Relaxed structures: Fm-3m Cu(110) on Pbca ZnAs(100)

6 cells of Cu(110) on 1 of ZnAs(100), with [001] along [010]; the film is strained by +1.1% and −0.5% in the plane and −0.1% along its normal. The learned potential PET-MAD placed the film on the substrate, for up to three pairs of terminations. DFT then relaxed up to 6 Å on each side of the interface, with the rest of the substrate held and the rest of the film rigid, and the same atoms of each slab alone.

The interface (32 As, 60 Cu and 32 Zn atoms), relaxed in r2SCAN+rVV10:
124
Lattice="7.2148 0 0 0 7.5307 0 0 0 48" pbc="T T F"
As 6.649 0.799 7.057
As 4.177 4.56 7.052
Zn 2.693 6.079 8.148
Zn 0.923 2.309 8.156
Zn 4.716 1.163 8.467
Zn 6.116 4.926 8.457
As 3.153 3.084 8.728
As 0.464 6.848 8.729
As 6.699 3.058 10.113
As 4.129 6.817 10.111
Zn 0.83 0.99 10.739
Zn 2.783 4.752 10.736
Zn 4.444 2.757 11.069
Zn 6.385 6.522 11.066
As 3.075 0.784 11.703
As 0.539 4.55 11.702
As 6.681 0.765 12.942
As 4.141 4.53 12.942
Zn 0.836 2.761 13.499
Zn 2.771 6.526 13.499
Zn 4.444 1.005 13.939
Zn 6.379 4.77 13.939
As 3.074 3.001 14.496
As 0.534 6.766 14.496
As 6.681 3.001 15.772
As 4.141 6.766 15.772
Zn 0.836 1.005 16.329
Zn 2.771 4.77 16.329
Zn 4.444 2.761 16.77
Zn 6.379 6.526 16.77
As 3.074 0.765 17.327
As 0.534 4.53 17.327
As 6.681 0.765 18.603
As 4.141 4.53 18.603
Zn 0.836 2.761 19.16
Zn 2.771 6.526 19.16
Zn 4.444 1.005 19.6
Zn 6.379 4.77 19.6
As 3.074 3.001 20.157
As 0.534 6.766 20.157
As 6.681 3.001 21.433
As 4.141 6.766 21.433
Zn 0.836 1.005 21.99
Zn 2.771 4.77 21.99
Zn 4.444 2.761 22.43
Zn 6.379 6.526 22.43
As 3.074 0.765 22.987
As 0.534 4.53 22.987
As 6.651 0.663 24.253
As 4.082 4.544 24.325
Zn 0.862 2.698 24.678
Zn 2.869 6.644 24.81
Zn 6.355 4.738 25.25
Zn 4.571 1.192 25.702
As 2.95 3.017 25.833
As 0.599 6.66 25.754
As 6.408 2.602 26.644
As 4.359 6.641 27.082
Zn 0.533 0.812 27.545
Zn 2.703 3.746 28.187
Zn 2.495 6.199 28.526
Zn 6.359 6.348 28.463
As 2.738 1.26 28.688
As 6.196 3.804 28.718
Cu 0.761 2.443 29.808
Cu 0.87 4.942 29.784
Cu 4.467 7.47 29.807
Cu 4.479 2.495 29.885
Cu 4.37 4.968 29.861
Cu 0.825 7.474 29.895
Cu 2.641 1.194 31.147
Cu 6.237 1.163 31.106
Cu 2.6 3.69 31.078
Cu 2.627 6.188 31.124
Cu 6.237 6.215 31.088
Cu 6.257 3.67 31.196
Cu 0.84 2.41 32.382
Cu 4.432 2.429 32.397
Cu 0.819 4.949 32.371
Cu 4.434 4.938 32.375
Cu 0.83 7.444 32.398
Cu 4.439 7.438 32.363
Cu 2.641 1.161 33.634
Cu 6.238 1.17 33.618
Cu 2.625 3.679 33.603
Cu 6.245 3.677 33.646
Cu 2.634 6.189 33.622
Cu 6.237 6.184 33.619
Cu 0.832 2.419 34.885
Cu 4.435 2.424 34.895
Cu 0.837 4.934 34.887
Cu 4.428 4.933 34.884
Cu 0.824 7.437 34.892
Cu 4.445 7.439 34.884
Cu 2.633 1.165 36.151
Cu 6.241 1.165 36.151
Cu 2.633 3.676 36.151
Cu 6.241 3.676 36.151
Cu 2.633 6.186 36.151
Cu 6.241 6.186 36.151
Cu 0.83 2.421 37.385
Cu 4.437 2.421 37.385
Cu 0.83 4.931 37.385
Cu 4.437 4.931 37.385
Cu 0.83 7.441 37.385
Cu 4.437 7.441 37.385
Cu 2.633 1.167 38.615
Cu 6.24 1.167 38.615
Cu 2.633 3.677 38.615
Cu 6.24 3.677 38.615
Cu 2.633 6.187 38.615
Cu 6.24 6.187 38.615
Cu 0.828 2.418 39.912
Cu 4.436 2.418 39.912
Cu 0.828 4.928 39.912
Cu 4.436 4.928 39.912
Cu 0.828 7.439 39.912
Cu 4.436 7.439 39.912
Cu 2.631 1.161 41.037
Cu 6.239 1.161 41.037
Cu 2.631 3.672 41.037
Cu 6.239 3.672 41.037
Cu 2.631 6.182 41.037
Cu 6.239 6.182 41.037

The slab of Pbca ZnAs(100) alone (32 As and 32 Zn atoms), relaxed in r2SCAN+rVV10:
64
Lattice="7.2148 0 0 0 7.5307 0 0 0 35.84" pbc="T T F"
As 6.649 0.799 7.01
As 4.177 4.56 7.005
Zn 0.923 2.309 8.109
Zn 2.693 6.079 8.101
Zn 4.716 1.163 8.42
Zn 6.116 4.926 8.41
As 3.153 3.084 8.682
As 0.464 6.848 8.682
As 6.699 3.058 10.066
As 4.129 6.817 10.065
Zn 0.83 0.99 10.692
Zn 2.783 4.752 10.689
Zn 4.444 2.757 11.022
Zn 6.385 6.522 11.02
As 3.075 0.784 11.656
As 0.539 4.55 11.656
As 6.681 0.765 12.895
As 4.141 4.53 12.895
Zn 0.836 2.761 13.452
Zn 2.771 6.526 13.452
Zn 4.444 1.005 13.892
Zn 6.379 4.77 13.892
As 3.074 3.001 14.449
As 0.534 6.766 14.449
As 6.681 3.001 15.726
As 4.141 6.766 15.726
Zn 0.836 1.005 16.283
Zn 2.771 4.77 16.283
Zn 4.444 2.761 16.723
Zn 6.379 6.526 16.723
As 3.074 0.765 17.28
As 0.534 4.53 17.28
As 6.681 0.765 18.556
As 4.141 4.53 18.556
Zn 0.836 2.761 19.113
Zn 2.771 6.526 19.113
Zn 4.444 1.005 19.553
Zn 6.379 4.77 19.553
As 3.074 3.001 20.11
As 0.534 6.766 20.11
As 6.681 3.001 21.387
As 4.141 6.766 21.387
Zn 0.836 1.005 21.944
Zn 2.771 4.77 21.944
Zn 4.444 2.761 22.384
Zn 6.379 6.526 22.384
As 3.074 0.765 22.941
As 0.534 4.53 22.941
As 6.676 0.78 24.186
As 4.143 4.545 24.186
Zn 0.818 2.753 24.805
Zn 2.785 6.518 24.805
Zn 4.429 0.96 25.189
Zn 6.389 4.727 25.188
As 3.077 3.046 25.757
As 0.526 6.811 25.757
As 6.753 3.059 27.16
As 4.062 6.825 27.162
Zn 1.133 1.139 27.416
Zn 2.468 4.903 27.416
Zn 4.503 2.348 27.741
Zn 6.313 6.116 27.743
As 3.059 0.798 28.844
As 0.541 4.562 28.842

The strained slab of Fm-3m Cu(110) alone (60 Cu atoms), relaxed in r2SCAN+rVV10:
60
Lattice="7.2148 0 0 0 7.5307 0 0 0 25.6" pbc="T T F"
Cu 0.819 2.413 7.211
Cu 4.429 2.414 7.211
Cu 0.821 4.924 7.211
Cu 4.428 4.924 7.211
Cu 0.82 7.434 7.211
Cu 4.428 7.434 7.211
Cu 2.624 1.159 8.332
Cu 6.232 1.159 8.334
Cu 2.624 3.669 8.332
Cu 6.232 3.67 8.334
Cu 2.624 6.18 8.333
Cu 6.232 6.179 8.333
Cu 0.821 2.415 9.643
Cu 4.428 2.415 9.643
Cu 0.821 4.926 9.643
Cu 4.428 4.925 9.643
Cu 0.821 7.436 9.643
Cu 4.428 7.435 9.643
Cu 2.625 1.16 10.887
Cu 6.232 1.161 10.888
Cu 2.624 3.671 10.888
Cu 6.232 3.671 10.888
Cu 2.625 6.181 10.888
Cu 6.232 6.181 10.887
Cu 0.821 2.416 12.148
Cu 4.428 2.416 12.148
Cu 0.821 4.926 12.148
Cu 4.428 4.926 12.148
Cu 0.821 7.436 12.148
Cu 4.428 7.436 12.148
Cu 2.625 1.161 13.421
Cu 6.232 1.161 13.421
Cu 2.625 3.671 13.421
Cu 6.232 3.671 13.421
Cu 2.625 6.181 13.421
Cu 6.232 6.181 13.421
Cu 0.821 2.416 14.655
Cu 4.428 2.416 14.655
Cu 0.821 4.926 14.655
Cu 4.428 4.926 14.655
Cu 0.821 7.436 14.655
Cu 4.428 7.436 14.655
Cu 2.624 1.162 15.885
Cu 6.232 1.162 15.885
Cu 2.624 3.672 15.885
Cu 6.232 3.672 15.885
Cu 2.624 6.182 15.885
Cu 6.232 6.182 15.885
Cu 0.82 2.414 17.182
Cu 4.427 2.414 17.182
Cu 0.82 4.924 17.182
Cu 4.427 4.924 17.182
Cu 0.82 7.434 17.182
Cu 4.427 7.434 17.182
Cu 2.623 1.157 18.307
Cu 6.23 1.157 18.307
Cu 2.623 3.667 18.307
Cu 6.23 3.667 18.307
Cu 2.623 6.177 18.307
Cu 6.23 6.177 18.307
